Relaxed structures: P213 CoSi(111) on P-31m Ta2N(0001)

3 cells of CoSi(111) on 4 of Ta2N(0001), with [1-21] along [11-20]; the film is strained by −1.5% and −1.5% in the plane and +1.3% along its normal. The learned potential PET-MAD placed the film on the substrate, for up to three pairs of terminations. DFT then relaxed up to 6 Å on each side of the interface, with the rest of the substrate held and the rest of the film rigid, and the same atoms of each slab alone.

The interface (60 Co, 36 N, 60 Si and 72 Ta atoms), relaxed in r2SCAN+rVV10:
228
Lattice="10.5583 0 0 -5.2791 9.1437 0 0 0 40.32" pbc="T T F"
N 2.641 1.526 6.631
N 7.92 1.526 6.631
N 0.004 3.047 6.628
N 5.283 3.047 6.628
N 0.001 6.098 6.631
N 5.28 6.098 6.631
N -2.636 7.619 6.628
N 2.643 7.619 6.628
Ta 1.799 0.001 7.577
Ta 7.079 0.001 7.577
Ta -0.899 1.562 7.578
Ta 4.38 1.562 7.578
Ta 1.743 3.018 7.576
Ta 7.022 3.018 7.576
Ta -0.84 4.573 7.577
Ta 4.439 4.573 7.577
Ta -3.538 6.134 7.578
Ta 1.741 6.134 7.578
Ta -0.897 7.59 7.576
Ta 4.382 7.59 7.576
N 0.003 0.003 8.808
N 5.282 0.003 8.808
N -2.637 4.575 8.808
N 2.642 4.575 8.808
Ta 0.882 1.527 9.995
Ta 6.161 1.527 9.995
Ta -1.758 3.045 9.991
Ta 3.521 3.045 9.991
Ta 0.879 4.571 9.992
Ta 6.158 4.571 9.992
Ta -1.758 6.098 9.995
Ta 3.522 6.098 9.995
Ta -4.398 7.616 9.991
Ta 0.881 7.616 9.991
Ta -1.761 9.142 9.992
Ta 3.518 9.142 9.992
N 2.64 1.526 11.232
N 7.919 1.526 11.232
N 0 3.049 11.232
N 5.279 3.049 11.232
N 0 6.098 11.232
N 5.28 6.098 11.232
N -2.64 7.621 11.232
N 2.639 7.621 11.232
Ta 1.76 0 12.485
Ta 7.039 0 12.485
Ta -0.88 1.524 12.485
Ta 4.399 1.524 12.485
Ta 1.76 3.048 12.485
Ta 7.039 3.048 12.485
Ta -0.88 4.572 12.485
Ta 4.399 4.572 12.485
Ta -3.519 6.096 12.485
Ta 1.76 6.096 12.485
Ta -0.88 7.62 12.485
Ta 4.399 7.62 12.485
N 0 0 13.698
N 5.279 0 13.698
N -2.64 4.572 13.698
N 2.64 4.572 13.698
Ta 3.522 0.002 14.908
Ta 8.798 0.003 14.905
Ta 0.89 1.528 14.899
Ta 6.159 1.529 14.902
Ta 3.522 3.05 14.906
Ta 8.797 3.044 14.903
Ta 0.88 4.579 14.904
Ta 6.159 4.572 14.902
Ta -1.758 6.101 14.903
Ta 3.518 6.102 14.9
Ta -4.395 7.626 14.906
Ta 0.883 7.622 14.906
N 0.001 3.048 16.143
N 5.279 6.098 16.139
N 2.646 1.521 16.159
N 7.912 1.522 16.156
N 5.279 3.047 16.153
N 0.003 6.108 16.157
N -2.634 7.622 16.155
N 2.641 7.623 16.154
Ta 1.773 0.003 17.413
Ta -0.876 1.531 17.381
Ta 4.413 1.524 17.409
Ta 1.753 3.046 17.383
Ta 7.036 3.041 17.406
Ta -0.875 4.574 17.378
Ta 4.395 4.585 17.381
Ta 1.757 6.107 17.411
Ta 7.034 6.09 17.379
Ta -0.878 7.638 17.404
Ta 4.412 7.617 17.381
Ta 1.75 9.139 17.406
N 2.636 4.607 18.573
N 7.894 4.554 18.57
N -5.248 9.13 18.572
N 5.283 0.003 18.672
Ta 3.534 3.04 19.716
Ta -1.758 6.119 19.713
Ta 3.504 9.133 19.713
Ta 3.482 0.132 19.849
Ta -1.674 3.107 19.832
Ta 0.886 4.468 19.834
Ta 6.083 4.578 19.832
Ta 3.574 6.162 19.84
Ta 6.197 7.549 19.835
Ta 6.295 1.503 19.858
Ta 0.781 1.559 19.856
Ta 0.792 7.521 19.853
Co 8.739 1.489 21.738
Co 2.273 2.257 21.744
Co 4.875 2.37 21.742
Co -0.439 5.422 21.739
Co -1.836 7.62 21.744
Co 2.247 8.325 21.743
Co 3.465 4.571 21.766
Co -3.043 5.301 21.762
Co 4.863 8.445 21.763
Si 3.79 0.589 22.516
Si 6.534 1.014 22.519
Si 0.265 1.473 22.517
Si -1.498 3.622 22.505
Si 1.243 4.074 22.508
Si 5.537 4.524 22.518
Si 3.786 6.676 22.523
Si -4.034 7.118 22.52
Si 0.248 7.568 22.518
Co 1.768 0.009 23.275
Co 7.044 3.056 23.271
Co 1.764 6.105 23.272
Si 8.802 0.001 23.53
Si 3.531 3.059 23.532
Si -1.762 6.109 23.529
Co 5.138 1.519 24.294
Co -1.228 2.171 24.288
Co 1.389 2.432 24.292
Co -0.148 4.567 24.287
Co 4.049 5.222 24.304
Co 6.666 5.476 24.303
Co 5.136 7.616 24.304
Co -1.231 8.271 24.294
Co 1.386 8.521 24.294
Si 0.339 0.578 25.08
Si 2.967 0.962 25.079
Si 7.269 1.538 25.077
Si 5.619 3.621 25.079
Si -2.31 4.006 25.078
Si 1.984 4.586 25.079
Si 0.336 6.669 25.078
Si 2.965 7.056 25.081
Si -3.291 7.636 25.08
Co 8.803 0.009 25.821
Co 3.524 3.056 25.821
Co -1.756 6.104 25.82
Si 5.283 0.009 26.039
Si 0.003 3.057 26.036
Si 5.283 6.104 26.044
Co 1.61 1.528 26.855
Co 5.806 2.164 26.854
Co 8.434 2.431 26.854
Co 6.891 4.575 26.855
Co 0.526 5.212 26.854
Co 3.154 5.477 26.856
Co 1.61 7.624 26.855
Co -4.753 8.261 26.856
Co -2.123 8.527 26.855
Si 7.378 0.581 27.642
Si -0.549 0.955 27.642
Si 3.741 1.538 27.642
Si 2.099 3.629 27.642
Si 4.73 4.003 27.642
Si -1.538 4.585 27.642
Si -3.18 6.677 27.642
Si -0.549 7.051 27.642
Si 3.741 7.633 27.642
Co 5.284 0.008 28.357
Co 0.004 3.056 28.357
Co 5.284 6.104 28.357
Si 1.764 0.008 28.596
Si 7.043 3.056 28.596
Si 1.764 6.104 28.596
Co 8.66 1.526 29.404
Co 2.282 2.176 29.402
Co 4.908 2.42 29.404
Co 3.381 4.574 29.404
Co -2.998 5.223 29.402
Co -0.371 5.468 29.404
Co -1.898 7.622 29.404
Co 2.282 8.271 29.402
Co 4.908 8.516 29.404
Si 3.855 0.585 30.187
Si 6.497 0.957 30.189
Si 0.22 1.531 30.187
Si -1.424 3.633 30.187
Si 1.218 4.005 30.189
Si 5.499 4.579 30.187
Si 3.855 6.681 30.187
Si -4.061 7.053 30.189
Si 0.22 7.627 30.187
Co 1.764 0.009 30.873
Co 7.044 3.057 30.873
Co 1.765 6.105 30.873
Si 8.803 0.008 31.131
Si 3.524 3.056 31.131
Si -1.755 6.104 31.131
Co 5.191 1.5 31.957
Co -1.24 2.229 31.953
Co 1.343 2.391 31.958
Co -0.088 4.548 31.957
Co 4.04 5.277 31.953
Co 6.622 5.439 31.958
Co 5.191 7.596 31.957
Co -1.24 8.325 31.953
Co 1.343 8.487 31.958
Si 0.328 0.554 32.804
Si 2.96 0.981 32.803
Si 7.29 1.539 32.802
Si 5.607 3.602 32.804
Si -2.32 4.029 32.803
Si 2.011 4.587 32.802
Si 0.328 6.65 32.804
Si 2.96 7.077 32.803
Si -3.268 7.635 32.802
Co 8.805 0.011 33.27
Co 3.525 3.059 33.27
Co -1.754 6.107 33.27
Si 5.278 -0.001 33.735
Si -0.001 3.047 33.735
Si 5.278 6.095 33.735

The strained slab of P213 CoSi(111) alone (60 Co and 60 Si atoms), relaxed in r2SCAN+rVV10:
120
Lattice="10.5583 0 0 -5.2791 9.1437 0 0 0 25.6" pbc="T T F"
Co 8.691 1.446 6.881
Co 2.344 2.241 6.883
Co 4.83 2.443 6.882
Co 3.412 4.494 6.881
Co -2.935 5.289 6.883
Co -0.449 5.491 6.882
Co -1.868 7.542 6.881
Co 2.344 8.337 6.883
Co 4.83 8.539 6.882
Si 3.83 0.533 7.317
Si 6.469 1.014 7.317
Si 0.286 1.536 7.317
Si -1.449 3.581 7.317
Si 1.189 4.062 7.317
Si 5.565 4.584 7.317
Si 3.83 6.629 7.317
Si -4.09 7.11 7.317
Si 0.286 7.632 7.317
Co 1.768 0.012 8.182
Co 7.048 3.06 8.182
Co 1.768 6.108 8.182
Si 8.809 0.012 8.533
Si 3.53 3.06 8.533
Si -1.75 6.108 8.533
Co 5.184 1.513 9.252
Co -1.238 2.219 9.253
Co 1.362 2.399 9.253
Co -0.095 4.561 9.252
Co 4.041 5.267 9.253
Co 6.641 5.447 9.253
Co 5.184 7.609 9.252
Co -1.238 8.315 9.253
Co 1.362 8.495 9.253
Si 0.335 0.573 10.015
Si 2.972 0.973 10.015
Si 7.279 1.536 10.015
Si 5.614 3.621 10.015
Si -2.307 4.021 10.015
Si 2 4.584 10.015
Si 0.335 6.669 10.015
Si 2.972 7.069 10.015
Si -3.279 7.632 10.015
Co 8.808 0.012 10.782
Co 3.529 3.06 10.782
Co -1.75 6.108 10.782
Si 5.288 0.012 10.989
Si 0.009 3.06 10.989
Si 5.288 6.108 10.989
Co 1.619 1.532 11.805
Co 5.808 2.17 11.805
Co 8.439 2.431 11.804
Co 6.898 4.58 11.805
Co 0.529 5.218 11.805
Co 3.159 5.479 11.804
Co 1.619 7.628 11.805
Co -4.75 8.266 11.805
Co -2.12 8.527 11.804
Si 7.384 0.584 12.593
Si -0.544 0.958 12.593
Si 3.747 1.541 12.592
Si 2.105 3.632 12.593
Si 4.735 4.006 12.593
Si -1.532 4.589 12.592
Si -3.175 6.68 12.593
Si -0.544 7.054 12.593
Si 3.747 7.636 12.592
Co 5.289 0.011 13.307
Co 0.01 3.059 13.307
Co 5.289 6.107 13.307
Si 1.769 0.012 13.547
Si 7.048 3.06 13.547
Si 1.769 6.107 13.547
Co 8.665 1.529 14.354
Co 2.287 2.179 14.353
Co 4.914 2.423 14.354
Co 3.386 4.577 14.354
Co -2.992 5.227 14.353
Co -0.365 5.471 14.354
Co -1.893 7.625 14.354
Co 2.287 8.275 14.353
Co 4.914 8.519 14.354
Si 3.86 0.588 15.137
Si 6.503 0.961 15.139
Si 0.226 1.534 15.138
Si -1.419 3.636 15.137
Si 1.224 4.008 15.139
Si 5.505 4.582 15.138
Si 3.86 6.684 15.137
Si -4.056 7.056 15.139
Si 0.226 7.63 15.138
Co 1.77 0.012 15.824
Co 7.049 3.06 15.824
Co 1.77 6.108 15.824
Si 8.808 0.011 16.082
Si 3.529 3.059 16.082
Si -1.75 6.107 16.082
Co 5.197 1.503 16.907
Co -1.234 2.232 16.903
Co 1.349 2.394 16.909
Co -0.082 4.551 16.907
Co 4.045 5.28 16.903
Co 6.628 5.442 16.909
Co 5.197 7.599 16.907
Co -1.234 8.328 16.903
Co 1.349 8.49 16.909
Si 0.334 0.557 17.755
Si 2.965 0.985 17.753
Si 7.296 1.542 17.753
Si 5.613 3.605 17.755
Si -2.314 4.032 17.753
Si 2.017 4.59 17.753
Si 0.334 6.653 17.755
Si 2.965 7.08 17.753
Si -3.263 7.638 17.753
Co 8.81 0.014 18.22
Co 3.531 3.062 18.22
Co -1.748 6.11 18.22
Si 5.283 0.003 18.685
Si 0.004 3.05 18.685
Si 5.283 6.098 18.685

The interface (60 Co, 36 N, 60 Si and 72 Ta atoms), relaxed in r2SCAN+rVV10:
228
Lattice="10.5583 0 0 -5.2791 9.1437 0 0 0 40.32" pbc="T T F"
N 2.641 1.526 6.706
N 7.92 1.526 6.706
N 0.004 3.047 6.703
N 5.283 3.047 6.703
N 0.001 6.098 6.706
N 5.28 6.098 6.706
N -2.636 7.619 6.703
N 2.643 7.619 6.703
Ta 1.799 0.001 7.652
Ta 7.079 0.001 7.652
Ta -0.899 1.562 7.653
Ta 4.38 1.562 7.653
Ta 1.743 3.018 7.651
Ta 7.022 3.018 7.651
Ta -0.84 4.573 7.652
Ta 4.439 4.573 7.652
Ta -3.538 6.134 7.653
Ta 1.741 6.134 7.653
Ta -0.897 7.59 7.651
Ta 4.382 7.59 7.651
N 0.003 0.003 8.883
N 5.282 0.003 8.883
N -2.637 4.575 8.883
N 2.642 4.575 8.883
Ta 0.882 1.527 10.07
Ta 6.161 1.527 10.07
Ta -1.758 3.045 10.066
Ta 3.521 3.045 10.066
Ta 0.879 4.571 10.067
Ta 6.158 4.571 10.067
Ta -1.758 6.098 10.07
Ta 3.522 6.098 10.07
Ta -4.398 7.616 10.066
Ta 0.881 7.616 10.066
Ta -1.761 9.142 10.067
Ta 3.518 9.142 10.067
N 2.64 1.526 11.307
N 7.919 1.526 11.307
N 0 3.049 11.307
N 5.279 3.049 11.307
N 0 6.098 11.307
N 5.28 6.098 11.307
N -2.64 7.621 11.307
N 2.639 7.621 11.307
Ta 1.76 0 12.56
Ta 7.039 0 12.56
Ta -0.88 1.524 12.56
Ta 4.399 1.524 12.56
Ta 1.76 3.048 12.56
Ta 7.039 3.048 12.56
Ta -0.88 4.572 12.56
Ta 4.399 4.572 12.56
Ta -3.519 6.096 12.56
Ta 1.76 6.096 12.56
Ta -0.88 7.62 12.56
Ta 4.399 7.62 12.56
N 0 0 13.773
N 5.279 0 13.773
N -2.64 4.572 13.773
N 2.64 4.572 13.773
Ta 3.518 0 14.984
Ta 8.794 0.007 14.978
Ta 0.88 1.524 14.984
Ta 6.156 1.526 14.971
Ta -1.758 3.049 14.977
Ta 3.523 3.048 14.981
Ta 0.876 4.573 14.972
Ta 6.158 4.573 14.977
Ta -1.762 6.099 14.976
Ta 3.525 6.099 14.977
Ta -4.396 7.621 14.973
Ta 0.881 7.615 14.978
N 2.639 1.527 16.229
N 7.918 1.526 16.225
N 0.01 3.05 16.223
N 5.275 3.045 16.221
N 0.001 6.097 16.227
N 5.28 6.098 16.228
N -2.642 7.63 16.224
N 2.643 7.622 16.227
Ta 7.032 3.054 17.448
Ta -0.878 4.568 17.45
Ta 1.752 0.011 17.475
Ta 7.038 0 17.466
Ta -0.883 1.535 17.477
Ta 4.401 1.516 17.47
Ta 1.774 3.057 17.473
Ta 4.41 4.573 17.479
Ta -3.51 6.106 17.453
Ta 1.767 6.101 17.466
Ta -0.881 7.618 17.473
Ta 4.401 7.626 17.465
N -2.639 4.575 18.617
N -0.015 0.045 18.688
N 2.684 4.565 18.69
N -0.027 9.114 18.688
Ta 3.419 0.043 19.884
Ta 6.155 1.54 19.896
Ta 0.963 1.596 19.897
Ta 3.537 2.94 19.902
Ta 8.64 3.023 19.904
Ta 0.873 4.563 19.888
Ta 6.215 4.726 19.911
Ta -1.657 5.968 19.919
Ta 3.453 6.171 19.88
Ta -4.395 7.618 19.89
Ta 0.98 7.641 19.87
Ta 3.486 9.048 19.88
Si 9.694 1.493 21.639
Si 4.357 4.583 21.641
Si -0.856 7.667 21.636
Co 7.511 0.878 22.038
Co 6.028 3.059 22.042
Co -0.387 3.709 22.038
Co 0.763 6.079 22.035
Co 4.917 6.782 22.043
Co -3.014 6.97 22.035
Co 4.894 0.731 22.079
Co 2.204 3.89 22.075
Co -4.469 9.12 22.077
Si 8.133 3.034 22.849
Si 1.184 2.095 22.879
Si 3.848 2.511 22.884
Si 6.468 5.163 22.852
Si -1.412 5.546 22.85
Si 2.856 6.089 22.863
Si 1.194 8.21 22.867
Si 3.862 8.588 22.868
Si -2.403 9.138 22.878
Co 9.667 1.53 23.798
Co 4.395 4.591 23.8
Co -0.876 7.626 23.797
Si 6.156 1.543 23.853
Si 0.868 4.576 23.851
Si -4.392 7.623 23.853
Co 1.406 0.647 24.673
Co 4.019 0.911 24.675
Co 2.483 3.044 24.674
Co 6.689 3.7 24.653
Co -1.267 3.96 24.651
Co -2.793 6.084 24.651
Co 1.411 6.744 24.653
Co 4.015 7.011 24.656
Co 2.482 9.135 24.656
Si 8.235 2.116 25.493
Si 0.335 2.49 25.494
Si 4.614 3.049 25.494
Si 2.956 5.164 25.495
Si 5.619 5.537 25.494
Si -0.667 6.093 25.492
Si -2.32 8.206 25.493
Si 0.34 8.585 25.495
Si 4.612 9.141 25.495
Co 6.157 1.536 26.176
Co 0.873 4.584 26.175
Co -4.403 7.627 26.175
Si 2.635 1.534 26.426
Si -2.643 4.582 26.419
Si 2.635 7.63 26.421
Co 4.257 0.002 27.26
Co 8.432 0.657 27.258
Co 0.498 0.896 27.26
Co -1.022 3.05 27.26
Co 3.153 3.705 27.258
Co 5.777 3.943 27.26
Co 4.257 6.098 27.26
Co -2.126 6.753 27.258
Co 0.498 6.991 27.26
Si 6.373 0.015 28.037
Si 4.73 2.107 28.038
Si 7.361 2.481 28.038
Si 1.094 3.063 28.037
Si -0.549 5.154 28.038
Si 2.082 5.529 28.038
Si 6.373 6.111 28.037
Si 4.73 8.202 28.038
Si -3.197 8.576 28.038
Co 2.636 1.534 28.728
Co -2.643 4.582 28.728
Co 2.636 7.63 28.728
Si -0.884 1.534 28.994
Si 4.395 4.582 28.994
Si -0.884 7.63 28.994
Co 0.733 0.002 29.788
Co 4.914 0.653 29.787
Co 7.539 0.898 29.789
Co 6.012 3.05 29.788
Co -0.365 3.701 29.787
Co 2.259 3.946 29.789
Co 0.733 6.098 29.788
Co 4.914 6.749 29.787
Co -3.02 6.994 29.789
Si 2.851 0.015 30.594
Si 1.213 2.107 30.596
Si 3.844 2.479 30.595
Si 8.13 3.063 30.594
Si 6.492 5.155 30.596
Si -1.435 5.527 30.595
Si 2.851 6.111 30.594
Si 1.213 8.203 30.596
Si 3.844 8.575 30.595
Co -0.884 1.534 31.259
Co 4.395 4.582 31.259
Co -0.884 7.63 31.259
Si 6.156 1.534 31.523
Si 0.877 4.581 31.523
Si -4.403 7.629 31.523
Co 7.809 0.001 32.321
Co 1.379 0.682 32.32
Co 4.002 0.87 32.321
Co 2.529 3.049 32.321
Co 6.658 3.73 32.32
Co -1.277 3.918 32.321
Co -2.75 6.097 32.321
Co 1.379 6.778 32.32
Co 4.002 6.965 32.321
Si 8.21 2.135 33.164
Si 0.371 2.503 33.161
Si 4.61 3.014 33.162
Si 2.931 5.183 33.164
Si 5.651 5.551 33.161
Si -0.67 6.061 33.162
Si -2.349 8.231 33.164
Si 0.371 8.599 33.161
Si 4.61 9.109 33.162
Co 6.155 1.535 33.665
Co 0.876 4.583 33.665
Co -4.404 7.631 33.665

The strained slab of P213 CoSi(111) alone (60 Co and 60 Si atoms), relaxed in r2SCAN+rVV10:
120
Lattice="10.5583 0 0 -5.2791 9.1437 0 0 0 25.6" pbc="T T F"
Si -0.884 1.541 6.612
Si 4.395 4.589 6.612
Si -0.884 7.637 6.612
Co 4.972 0.655 7.499
Co 7.517 0.955 7.497
Co 5.985 3.013 7.502
Co -0.307 3.703 7.499
Co 2.238 4.003 7.497
Co 0.706 6.061 7.502
Co 4.972 6.751 7.499
Co -3.041 7.051 7.497
Co -4.573 9.108 7.502
Si 2.889 0.04 8.007
Si 1.213 2.075 8.007
Si 3.814 2.509 8.005
Si 8.168 3.088 8.007
Si 6.492 5.123 8.007
Si -1.465 5.557 8.005
Si 2.889 6.136 8.007
Si 1.213 8.171 8.007
Si 3.814 8.605 8.005
Co -0.881 1.543 8.934
Co 4.398 4.59 8.934
Co -0.881 7.638 8.934
Si 6.159 1.542 9.19
Si 0.88 4.59 9.19
Si -4.399 7.638 9.19
Co 7.801 0.003 9.921
Co 1.39 0.686 9.927
Co 4.005 0.889 9.923
Co 2.522 3.051 9.921
Co 6.669 3.734 9.927
Co -1.274 3.937 9.923
Co -2.757 6.099 9.921
Co 1.39 6.782 9.927
Co 4.005 6.985 9.923
Si 9.898 0.011 10.718
Si 8.242 2.116 10.718
Si 0.334 2.499 10.718
Si 4.619 3.059 10.718
Si 2.963 5.164 10.717
Si 5.614 5.547 10.718
Si -0.66 6.107 10.718
Si -2.316 8.212 10.718
Si 0.334 8.595 10.718
Co 6.159 1.543 11.448
Co 0.879 4.591 11.448
Co -4.4 7.639 11.448
Si 2.641 1.543 11.665
Si -2.638 4.591 11.665
Si 2.641 7.638 11.665
Co 4.261 0.01 12.502
Co 8.437 0.665 12.5
Co 0.503 0.904 12.502
Co -1.018 3.058 12.502
Co 3.158 3.713 12.5
Co 5.782 3.952 12.502
Co 4.261 6.106 12.502
Co -2.122 6.761 12.5
Co 0.503 6.999 12.502
Si 6.377 0.023 13.279
Si 4.735 2.115 13.28
Si 7.366 2.489 13.28
Si 1.098 3.071 13.279
Si -0.544 5.162 13.28
Si 2.086 5.537 13.28
Si 6.377 6.119 13.279
Si 4.735 8.21 13.28
Si -3.193 8.584 13.28
Co 2.64 1.542 13.971
Co -2.639 4.59 13.971
Co 2.64 7.638 13.971
Si -0.88 1.542 14.236
Si 4.399 4.59 14.236
Si -0.88 7.638 14.236
Co 0.737 0.01 15.031
Co 4.919 0.661 15.029
Co 7.543 0.906 15.031
Co 6.017 3.058 15.031
Co -0.361 3.709 15.029
Co 2.264 3.954 15.031
Co 0.737 6.106 15.031
Co 4.919 6.757 15.029
Co -3.015 7.002 15.031
Si 2.856 0.023 15.836
Si 1.217 2.115 15.838
Si 3.849 2.487 15.837
Si 8.135 3.071 15.836
Si 6.497 5.163 15.838
Si -1.43 5.535 15.837
Si 2.856 6.119 15.836
Si 1.217 8.211 15.838
Si 3.849 8.583 15.837
Co -0.879 1.542 16.501
Co 4.4 4.59 16.501
Co -0.88 7.638 16.501
Si 6.16 1.542 16.766
Si 0.881 4.589 16.766
Si -4.398 7.637 16.766
Co 7.813 0.009 17.564
Co 1.383 0.69 17.562
Co 4.006 0.878 17.563
Co 2.534 3.057 17.564
Co 6.662 3.738 17.562
Co -1.273 3.925 17.563
Co -2.745 6.105 17.564
Co 1.383 6.786 17.562
Co 4.006 6.973 17.563
Si 8.214 2.143 18.406
Si 0.376 2.511 18.403
Si 4.614 3.022 18.404
Si 2.935 5.191 18.406
Si 5.655 5.559 18.403
Si -0.665 6.069 18.404
Si -2.344 8.239 18.406
Si 0.376 8.607 18.403
Si 4.614 9.117 18.404
Co 6.159 1.543 18.908
Co 0.88 4.591 18.908
Co -4.399 7.639 18.908
